Relaxed point defects in Bi10Mo3O24 (C2)

Each is one defect in a periodic cell, named by the atoms that it adds and removes. Nearby atoms may have rearranged, and its site needn't be the most stable one. Unless it was free, the lattice is the bulk crystal's, which may come from another functional.

Ta in place of one Bi atom (Bi19Mo6O48Ta, charge +2), loosely relaxed in r2SCAN:
74
Lattice="-0.8753 5.6584 8.6854 -0.8753 -5.6584 8.6854 11.8669 2.8292 -0.0284" pbc="T T T"
O 2.92 0.432 0.709
O 9.887 2.252 2.038
Bi 0.506 -0.006 2.805
O 4.976 1.492 2.838
O 7.362 0.525 3.095
O 2.066 1.48 3.481
O 2.153 -1.488 3.609
Bi 9.639 0.04 3.577
Bi 6.784 2.411 3.971
O 11.42 4.031 4.336
O 11.379 1.299 4.355
Bi 4.066 -0.586 4.707
Bi 1.224 -2.854 5.109
O 8.683 1.444 5.078
Bi 1.209 2.787 5.056
O 8.832 4.327 5.182
O 3.749 3.264 5.57
O 5.944 -1.434 5.848
O 5.883 1.496 5.779
Bi 10.354 2.859 5.893
O 1.451 -0.383 6.508
Bi 7.64 -0.089 6.55
Bi 7.751 5.548 6.713
Ta 4.836 2.705 6.918
O 6.039 4.123 6.891
Bi 4.968 -3.053 7.004
O -0.497 -3.726 7.223
O -0.465 1.908 7.205
O 3.693 1.048 7.563
Mo 2.46 5.181 7.944
Mo 2.32 -0.066 8.006
O 8.454 -2.009 8.073
O 9.371 0.957 8.08
O 8.68 3.734 8.097
O 9.757 6.786 8.204
O 3.541 3.709 8.33
O 6.483 1.756 8.548
O 3.197 -1.497 8.56
Mo 10.864 0.087 8.575
Mo -0.776 2.87 8.657
O 6.972 6.87 8.774
O 0.287 -1.591 8.906
O 0.696 3.801 9.024
O 1.536 0.802 9.339
Mo 7.8 2.769 9.296
Mo 7.891 -3.043 9.395
O 10.646 -0.848 10.067
O 10.687 4.818 10.114
O 6.609 -2.099 10.209
O 6.836 3.908 10.249
Bi 5.141 -0.132 10.268
Bi 5.124 5.572 10.302
O 8.842 2.069 10.547
Bi 2.425 -2.988 10.802
Bi 2.39 2.721 10.792
Bi -0.4 -0.005 11.403
O 3.986 1.334 11.494
O 3.998 -1.408 11.62
O 4.056 4.201 11.624
O 6.522 0.441 11.726
O 1.306 -1.413 12.23
Bi 8.776 -0.006 12.215
O 1.241 1.371 12.21
Bi 6.069 2.352 12.715
O 10.552 1.256 12.961
O 10.53 4.026 12.958
Bi 2.949 -0.131 13.058
O 7.938 1.495 13.66
O 8.008 4.356 13.895
O 2.718 3.046 14.168
O 5.192 1.251 14.371
Bi 9.555 2.858 14.545
O 0.406 -0.635 15.323
O 2.762 0.595 15.869

Ta in place of one Bi atom (Bi19Mo6O48Ta, atomic moments summing to 1.8 μB), loosely relaxed in r2SCAN:
74
Lattice="-0.8753 5.6584 8.6854 -0.8753 -5.6584 8.6854 11.8669 2.8292 -0.0284" pbc="T T T"
O 3.117 0.511 0.752
O 9.83 2.331 2.015
Bi 0.532 0.026 2.833
O 4.939 1.56 2.86
O 7.327 0.612 3.078
O 2.062 1.493 3.492
O 2.108 -1.462 3.608
Bi 9.582 0.087 3.583
Bi 6.715 2.446 4.052
O 11.39 4.053 4.319
O 11.321 1.336 4.366
Bi 4.062 -0.56 4.837
Bi 1.256 -2.772 5.138
O 8.647 1.484 5.088
Bi 1.214 2.818 5.077
O 8.805 4.355 5.14
O 3.69 3.217 5.566
O 5.842 1.403 5.754
O 5.921 -1.465 5.902
Bi 10.314 2.865 5.86
O 1.649 -0.509 6.345
Bi 7.557 -0.116 6.556
O 6.066 3.995 6.709
Bi 7.627 5.499 6.668
Ta 4.722 2.623 6.983
Bi 4.813 -3.162 7.102
O -0.313 -3.857 7.289
O -0.354 1.84 7.274
O 3.699 1 7.509
O 9.625 0.928 7.926
Mo 2.244 -0.221 8.03
Mo 2.381 5.15 7.965
O 8.407 -1.986 8.084
O 8.641 3.723 8.09
O 9.853 6.786 8.129
O 3.664 3.695 8.337
Mo -0.775 -2.703 8.531
O 3.389 -1.618 8.522
O 6.398 1.822 8.547
Mo -0.679 2.918 8.635
O 0.562 -1.514 8.67
O 6.973 6.87 8.761
O 0.799 3.898 8.918
Mo 7.707 2.83 9.301
Mo 7.8 -3 9.397
O 1.77 0.742 9.502
O -1.005 -3.479 10.104
O 10.813 4.948 10.145
O 6.491 -2.068 10.166
Bi 5.007 -0.11 10.269
O 6.821 3.992 10.287
Bi 5.01 5.625 10.336
O 8.765 2.025 10.452
Bi 2.412 -2.952 10.781
Bi 2.41 2.693 10.809
Bi -0.346 0.04 11.43
O 4.012 1.414 11.581
O 3.946 -1.365 11.672
O 6.49 0.458 11.677
O 4.037 4.253 11.684
Bi 8.727 0.033 12.186
O 1.254 -1.39 12.276
O 1.238 1.387 12.256
Bi 5.942 2.335 12.709
O 10.477 4.037 12.917
O 10.515 1.282 12.954
Bi 2.906 -0.185 13.254
O 7.917 1.525 13.606
O 7.993 4.412 13.906
O 2.71 3.026 14.156
O 5.141 1.185 14.342
Bi 9.54 2.831 14.482
O 0.484 -0.645 15.172
O 2.825 0.539 15.798

Ta in place of one Bi atom (Bi19Mo6O48Ta, charge +1, atomic moments summing to 0.9 μB), loosely relaxed in r2SCAN:
74
Lattice="-0.8753 5.6584 8.6854 -0.8753 -5.6584 8.6854 11.8669 2.8292 -0.0284" pbc="T T T"
O 3.133 0.502 0.725
O 9.856 2.272 2.046
Bi 0.502 -0.016 2.834
O 4.956 1.496 2.866
O 7.331 0.532 3.099
O 2.044 1.49 3.477
O 2.134 -1.492 3.621
Bi 9.597 0.058 3.581
Bi 6.727 2.399 4.013
O 11.411 4.029 4.342
O 11.354 1.309 4.361
Bi 4.117 -0.619 4.773
Bi 1.227 -2.862 5.105
O 8.676 1.435 5.097
Bi 1.204 2.818 5.061
O 8.849 4.33 5.179
O 3.764 3.27 5.568
O 5.946 -1.505 5.817
O 5.853 1.429 5.785
Bi 10.349 2.845 5.892
O 1.417 -0.402 6.506
Bi 7.567 -0.121 6.543
Bi 7.768 5.54 6.701
O 6.129 4.058 6.777
Bi 4.866 -3.235 7.047
Ta 4.83 2.736 6.965
O -0.531 -3.72 7.236
O -0.45 1.939 7.189
O 3.682 0.999 7.5
Mo 2.403 5.142 7.945
Mo 2.313 -0.082 7.991
O 8.416 -1.993 8.107
O 9.33 0.954 8.107
O 8.709 3.728 8.101
O 9.806 6.824 8.194
O 3.679 3.659 8.342
O 6.46 1.779 8.538
O 3.165 -1.521 8.558
Mo 10.831 0.099 8.585
Mo -0.699 2.943 8.621
O 6.972 6.86 8.772
O 0.246 -1.562 8.901
O 0.79 3.919 8.864
O 1.558 0.821 9.324
Mo 7.788 2.779 9.286
Mo 7.843 -3.033 9.415
O 10.639 -0.831 10.083
O 10.833 4.944 10.121
O 6.543 -2.118 10.223
O 6.835 3.949 10.201
Bi 5.092 -0.129 10.325
Bi 5.067 5.583 10.292
O 8.803 2.085 10.562
Bi 2.42 -3.007 10.797
Bi 2.417 2.723 10.806
Bi -0.37 0.016 11.402
O 3.993 1.375 11.531
O 4.049 4.203 11.637
O 3.985 -1.404 11.676
O 6.51 0.431 11.748
O 1.277 -1.405 12.243
Bi 8.763 -0.003 12.209
O 1.237 1.375 12.218
Bi 6.052 2.367 12.74
O 10.537 1.261 12.948
O 10.513 4.037 12.934
Bi 2.907 -0.179 13.191
O 7.941 1.493 13.667
O 7.991 4.348 13.888
O 2.699 3.015 14.173
O 5.208 1.219 14.366
Bi 9.571 2.863 14.522
O 0.51 -0.562 15.147
O 2.908 0.496 15.806

Ta in place of one Bi atom (Bi19Mo6O48Ta, charge -2), loosely relaxed in r2SCAN:
74
Lattice="-0.8753 5.6584 8.6854 -0.8753 -5.6584 8.6854 11.8669 2.8292 -0.0284" pbc="T T T"
O 2.979 0.83 0.609
Mo 9.495 2.617 0.747
O 10.975 1.898 1.804
O 8.857 3.534 2.112
O 4.931 1.462 2.873
Ta 0.375 0.06 3.083
O 7.362 0.428 3.065
O 1.76 -1.277 3.415
O 1.826 1.404 3.384
Bi 9.568 0.05 3.614
Bi 6.665 2.521 3.881
O 11.292 3.975 4.307
O 11.307 1.501 4.39
Bi 4.233 -0.279 4.753
Bi 1.194 -2.738 5.043
Bi 1.273 3.032 5.127
O 8.731 1.428 5.161
O 8.817 4.381 5.151
O 3.375 -2.24 5.573
O 5.934 1.309 5.57
O 3.531 3.219 5.561
O 6.007 4.22 5.699
O 5.835 -1.372 5.838
Bi 10.25 2.885 5.956
Bi 7.525 -0.075 6.504
Bi 7.567 5.56 6.527
O 0.937 -0.639 6.832
Bi 4.725 -3.04 7.037
O 3.351 0.751 7.115
Bi 4.855 2.803 7.153
O -0.454 -3.619 7.265
O -0.422 2.103 7.259
O 8.429 3.47 7.913
Mo 2.172 -0.23 8.028
Mo 2.237 5.288 7.97
O 9.663 6.869 8.044
O 8.904 -1.831 8.156
O 3.084 -1.685 8.589
O 9.523 0.901 8.611
O 3.324 3.871 8.555
O 6.823 1.144 8.693
Mo -0.79 3.072 8.679
Mo 10.908 -0.183 8.805
O 0.624 4.118 8.992
O 7.231 7.276 9.029
Mo 7.811 2.524 9.314
O 0.317 -1.94 9.378
O 1.575 0.754 9.384
O 6.442 3.551 9.911
Bi 5.186 -0.325 9.95
O 10.696 4.851 10.01
O -0.989 -4.227 10.209
Bi 5.114 5.578 10.231
Bi 2.353 -2.963 10.803
O 8.784 2.384 10.812
Bi 2.509 2.653 10.817
Bi -0.387 0.079 11.454
O 4.088 -1.49 11.628
O 6.466 0.467 11.602
O 4.032 4.311 11.6
O 3.921 1.552 11.955
Bi 8.613 0.059 12.173
O 1.112 1.552 12.185
O 1.264 -1.356 12.262
Bi 5.842 2.367 12.557
O 10.483 1.398 12.977
O 10.44 4.133 12.957
Bi 3.266 -0.374 13.344
O 7.82 1.418 13.738
O 7.911 4.334 13.812
O 5.146 1.389 14.4
Bi 9.476 2.835 14.472
O 0.331 -0.651 15.158
O 2.819 0.442 15.789

Ta in place of one Bi atom (Bi19Mo6O48Ta, charge -3, atomic moments summing to 0.9 μB), loosely relaxed in r2SCAN:
74
Lattice="-0.8753 5.6584 8.6854 -0.8753 -5.6584 8.6854 11.8669 2.8292 -0.0284" pbc="T T T"
O 2.81 0.863 0.627
Mo 9.462 2.625 0.784
O 11.037 1.935 1.794
O 8.79 3.48 2.334
O 4.974 1.473 2.808
Ta 0.324 0.066 3.13
O 7.368 0.386 3.116
O 1.809 1.435 3.416
O 1.749 -1.199 3.468
Bi 9.616 0.025 3.622
Bi 6.721 2.435 3.84
O 11.273 1.489 4.395
O 11.275 3.991 4.373
Bi 4.262 -0.341 4.653
Bi 1.269 -2.774 4.932
Bi 1.251 3.004 5.099
O 8.728 4.313 5.141
O 8.716 1.387 5.189
O 3.533 3.119 5.47
O 3.383 -2.201 5.62
O 5.937 1.303 5.585
O 5.877 -1.383 5.771
O 5.931 4.296 5.906
Bi 10.2 2.871 6.027
Bi 7.526 -0.059 6.529
Bi 7.643 5.526 6.634
O 0.89 -0.732 6.763
Bi 4.726 -3.03 7.062
O 3.321 0.676 7.11
Bi 4.835 2.726 7.093
O -0.485 -3.711 7.342
O -0.523 2.141 7.256
O 8.437 3.484 7.781
Mo 2.098 -0.301 7.965
Mo 2.178 5.377 7.972
O 9.635 6.949 8.065
O 8.911 -1.676 8.34
O 3.4 4.03 8.442
O 9.533 1.01 8.55
O 3.021 -1.686 8.643
O 6.733 1.187 8.576
Mo -0.819 3.129 8.692
Mo 10.832 -0.197 8.829
O 0.662 4.087 8.951
O 7.169 7.25 9.149
O 1.436 0.69 9.258
Mo 7.888 2.507 9.26
O 0.292 -1.981 9.364
O 6.439 3.626 9.805
Bi 5.128 -0.165 9.995
O 10.64 4.877 9.985
Bi 5.249 5.486 10.162
O 10.804 -1.286 10.311
Bi 2.849 2.384 10.702
Bi 2.353 -2.963 10.834
O 8.75 2.472 10.809
Bi -0.377 0.044 11.404
O 4.107 4.253 11.538
O 4.093 -1.396 11.628
O 6.438 0.507 11.596
Bi 8.526 -0.14 12.111
O 1.193 1.525 12.056
O 1.26 -1.36 12.245
O 3.976 1.611 12.326
Bi 5.976 2.404 12.732
O 10.513 1.4 12.902
O 10.488 4.125 12.915
Bi 3.249 -0.386 13.394
O 7.842 1.336 13.758
O 7.965 4.294 13.812
Bi 9.528 2.765 14.409
O 5.262 1.454 14.577
O 0.339 -0.633 15.131
O 2.658 0.751 15.734

Ta in place of one Bi atom (Bi19Mo6O48Ta, charge -1, atomic moments summing to 0.9 μB), relaxed in r2SCAN:
74
Lattice="-0.8753 5.6584 8.6854 -0.8753 -5.6584 8.6854 11.8669 2.8292 -0.0284" pbc="T T T"
O 2.837 0.838 0.665
Mo 9.539 2.58 0.758
O 11.051 1.871 1.749
O 8.838 3.421 2.14
O 4.956 1.523 2.83
Ta 0.362 0.064 3.086
O 7.366 0.482 3.054
O 1.771 1.453 3.354
O 1.774 -1.183 3.493
Bi 6.731 2.445 3.924
O 11.265 1.473 4.343
O 11.26 3.972 4.305
Bi 4.23 -0.34 4.703
Bi 1.256 -2.773 4.94
O 8.699 1.401 5.143
Bi 1.224 2.999 5.106
O 8.749 4.333 5.138
O 3.506 3.12 5.466
O 5.941 1.295 5.593
O 3.358 -2.166 5.663
O 5.868 -1.401 5.783
Bi 10.244 2.85 5.942
O 5.907 4.297 5.944
Bi 7.548 -0.103 6.491
Bi 7.631 5.571 6.604
O 0.857 -0.791 6.787
Bi 4.658 -3.039 7.097
O 3.263 0.671 7.081
Bi 4.774 2.743 7.082
O -0.355 -3.784 7.305
O -0.384 2.058 7.256
O 8.609 3.442 7.917
Mo 2.079 -0.318 7.968
Mo 2.139 5.382 7.977
O 9.788 6.907 7.982
O 8.831 -1.871 8.162
O 3.446 4.101 8.414
O 9.601 0.828 8.47
O 3.048 -1.672 8.658
O 6.843 1.271 8.713
Mo -0.728 3.052 8.661
Mo 10.963 -0.235 8.783
O 0.739 3.999 9.025
O 7.352 7.158 9.019
O 1.431 0.684 9.266
Mo 7.811 2.647 9.289
O 0.371 -1.995 9.386
O 6.559 3.805 9.791
O 10.637 4.84 9.955
Bi 5.097 -0.164 10.084
O 10.786 -1.389 10.193
Bi 5.079 5.648 10.231
Bi 2.819 2.382 10.699
Bi 2.32 -2.906 10.842
O 8.77 2.366 10.752
Bi -0.368 0.07 11.383
O 4.054 -1.347 11.644
O 4.113 4.286 11.555
O 6.405 0.534 11.671
O 1.174 1.53 12.041
Bi 8.561 0.023 12.185
O 1.225 -1.336 12.271
Bi 8.732 5.679 12.274
O 3.898 1.67 12.391
Bi 5.894 2.439 12.785
O 10.435 1.37 12.929
O 10.47 4.119 12.901
Bi 3.212 -0.356 13.411
O 7.817 1.366 13.8
O 7.936 4.328 13.809
Bi 9.554 2.802 14.454
O 5.243 1.436 14.611
O 0.255 -0.721 15.172
O 2.5 0.83 15.66

Ta in place of one Bi atom (Bi19Mo6O48Ta, charge +2), loosely relaxed in HSE06:
74
Lattice="-0.8753 5.6584 8.6854 -0.8753 -5.6584 8.6854 11.8669 2.8292 -0.0284" pbc="T T T"
O 2.539 0.835 0.813
O 9.93 2.203 1.818
O 5.03 1.508 2.692
Bi 0.557 0.038 2.844
O 7.403 0.467 3.101
O 2.149 -1.4 3.62
Bi 9.608 0.064 3.601
O 2.042 1.603 3.647
Bi 6.747 2.402 3.926
O 11.358 1.447 4.34
O -0.256 1.353 4.467
Bi 4.177 -0.464 4.797
Ta 1.238 2.835 4.927
Bi 1.266 -2.767 5.129
O 8.773 1.478 5.073
O 8.884 4.327 5.112
O 3.525 -2.41 5.602
O 5.87 1.39 5.613
O 3.028 3.072 5.735
Bi 10.404 2.827 5.847
O 5.935 -1.394 5.915
O 5.704 4.262 5.934
Bi 7.616 -0.054 6.53
Bi 7.617 5.428 6.528
O 1.07 -0.76 6.796
O 0.586 2.323 6.775
Bi 4.657 2.637 6.989
Bi 4.888 -3 7.072
O 3.544 0.417 7.18
O -0.441 -3.672 7.342
O 10.044 6.475 7.644
O 8.281 3.602 7.929
O 8.484 -2.059 7.952
Mo 2.252 -0.421 8.056
O 9.627 1.145 8.105
Mo 2.155 5.516 8.099
Mo -0.375 2.875 8.251
O 3.213 4.19 8.613
O 3.164 -1.837 8.672
Mo 10.96 0.14 8.688
O 7.029 6.91 8.689
O 6.852 1.251 8.814
O -0.879 1.546 9.189
Mo 7.868 -2.99 9.31
O 0.459 -1.714 9.284
Mo 7.847 2.608 9.334
O 0.541 3.922 9.342
O 1.884 0.69 9.353
O 6.624 -2.021 10.124
O 10.472 -0.811 10.068
O 6.671 3.608 10.197
Bi 5.163 5.491 10.323
Bi 5.14 -0.12 10.368
O 9.003 2.223 10.606
Bi 2.435 -2.901 10.835
Bi 2.432 2.751 10.894
Bi -0.282 0.012 11.545
O 4.065 1.367 11.676
O 4.117 4.204 11.697
O 4.065 -1.419 11.753
O 6.543 0.435 11.796
O 1.214 1.505 12.221
Bi 8.801 0.096 12.301
O 1.202 -1.399 12.427
Bi 5.99 2.374 12.705
O 10.511 4.028 12.996
O -1.183 -1.643 13.2
Bi 3.276 -0.21 13.373
O 7.905 1.501 13.73
O 7.969 4.419 13.865
O 5.02 1.31 14.331
Bi 9.51 2.933 14.627
O 0.085 -0.569 15.587
O 2.41 0.886 15.89

Ta in place of one Bi atom (Bi19Mo6O48Ta, charge +1, atomic moments summing to 0.9 μB), loosely relaxed in HSE06:
74
Lattice="-0.8753 5.6584 8.6854 -0.8753 -5.6584 8.6854 11.8669 2.8292 -0.0284" pbc="T T T"
O 2.552 0.837 0.822
O 9.904 2.263 1.832
O 5.042 1.551 2.646
Bi 0.594 0.045 2.847
O 7.393 0.476 3.104
Bi 9.588 0.065 3.611
O 2.045 1.595 3.644
O 2.121 -1.369 3.656
Bi 6.731 2.415 3.935
O 11.334 1.453 4.327
O -0.272 1.353 4.446
Bi 4.146 -0.46 4.885
Ta 1.239 2.824 4.896
O 8.763 1.482 5.077
O 8.861 4.325 5.095
Bi 1.269 -2.715 5.157
O 3.513 -2.438 5.631
O 5.852 1.355 5.593
O 3.019 3.067 5.729
Bi 10.403 2.839 5.815
O 5.733 4.197 5.914
O 5.92 -1.421 5.968
Bi 7.594 -0.073 6.537
Bi 7.559 5.393 6.52
O 1.176 -0.763 6.654
O 0.605 2.32 6.757
Bi 4.555 2.451 7.026
O 3.661 0.367 7.136
Bi 4.819 -2.97 7.174
O -0.409 -3.615 7.343
O 10.061 6.466 7.656
O 8.487 -2.033 7.957
O 8.269 3.607 7.954
Mo 2.193 -0.442 8.089
O 9.647 1.177 8.086
Mo 2.147 5.495 8.119
Mo -0.346 2.875 8.232
O 3.193 4.16 8.625
Mo -0.845 -2.595 8.684
O 3.302 -1.881 8.697
O 7.039 6.916 8.69
O 6.837 1.24 8.787
O -0.813 1.511 9.138
O 0.545 -1.555 9.155
Mo 7.848 -2.968 9.307
Mo 7.82 2.597 9.336
O 2.151 0.759 9.411
O 0.548 3.905 9.36
O 6.588 -2.001 10.092
O 10.592 -0.681 10.068
O 6.649 3.581 10.216
Bi 5.079 -0.102 10.348
Bi 5.135 5.468 10.353
O 8.989 2.203 10.589
Bi 2.48 -2.853 10.781
Bi 2.427 2.706 10.896
Bi -0.299 0.011 11.568
O 4.055 1.372 11.712
O 4.142 4.204 11.737
O 4.063 -1.41 11.757
O 6.521 0.458 11.764
O 1.152 1.528 12.192
Bi 8.767 0.104 12.289
O 1.154 -1.404 12.425
Bi 5.924 2.371 12.723
O 10.448 3.997 12.986
O -1.223 -1.658 13.22
Bi 3.345 -0.245 13.473
O 7.901 1.506 13.718
O 7.946 4.419 13.866
O 5.003 1.246 14.333
Bi 9.477 2.893 14.603
O 0.058 -0.58 15.626
O 2.402 0.858 15.901

Ta in place of one Bi atom (Bi19Mo6O48Ta), loosely relaxed in HSE06:
74
Lattice="-0.8753 5.6584 8.6854 -0.8753 -5.6584 8.6854 11.8669 2.8292 -0.0284" pbc="T T T"
O 2.575 0.859 0.679
O 9.907 2.19 1.965
O 5.097 1.52 2.566
Bi 0.562 -0.092 2.779
O 7.416 0.429 3.075
O 2.08 1.502 3.411
O 2.179 -1.394 3.582
Bi 9.664 0.052 3.582
Bi 6.853 2.401 3.876
O 11.427 1.333 4.295
O -0.226 1.235 4.422
Bi 4.171 -0.43 4.686
Ta 1.177 2.717 4.664
O 8.745 1.486 5.035
Bi 1.334 -2.788 5.068
O 9 4.395 5.158
O 3.591 -2.367 5.531
O 5.896 1.423 5.506
O 5.976 -1.314 5.777
Bi 10.448 2.888 5.895
O 6.073 4.331 5.931
O 2.084 2.49 6.187
Bi 7.592 0.03 6.461
Bi 7.72 5.559 6.534
O 1.114 -0.734 6.71
Bi 4.485 2.778 6.731
Bi 4.988 -2.912 6.991
O 3.64 0.365 7.143
O -0.47 -3.641 7.285
O -0.504 1.834 7.365
O 8.537 -2.117 7.928
Mo 2.29 -0.382 7.972
O 8.508 3.639 7.985
Mo 2.25 5.585 7.971
O 9.643 1.183 8.13
O 9.623 6.664 8.236
O 3.184 4.176 8.51
O 3.139 -1.821 8.612
Mo 10.964 0.137 8.664
Mo 10.957 5.629 8.721
O 6.963 1.295 8.811
O 6.916 6.941 8.77
O 0.455 -1.713 9.243
Mo 7.957 -3.047 9.306
O 1.872 0.728 9.271
Mo 7.983 2.618 9.333
O 0.417 3.819 9.277
O 10.492 -0.839 10.031
O 6.799 -1.969 10.073
O 10.557 4.635 10.135
O 6.836 3.647 10.197
Bi 5.179 -0.082 10.292
Bi 5.225 5.495 10.25
Bi 2.502 -2.901 10.729
O 9.09 2.153 10.651
Bi 2.467 2.728 10.743
O 4.222 1.551 11.335
Bi -0.329 0.072 11.519
O 4.104 4.241 11.615
O 4.135 -1.43 11.664
O 6.547 0.447 11.776
O 1.194 1.538 12.107
Bi 8.781 0.109 12.235
O 1.337 -1.565 12.433
Bi 5.988 2.421 12.605
O 10.516 3.98 13.022
O -1.234 -1.698 13.183
Bi 3.372 -0.534 13.502
O 7.953 1.54 13.652
O 8.03 4.441 13.911
O 5.197 1.441 14.354
Bi 9.496 2.934 14.636
O 0.162 -0.397 15.481
O 2.598 0.925 15.839
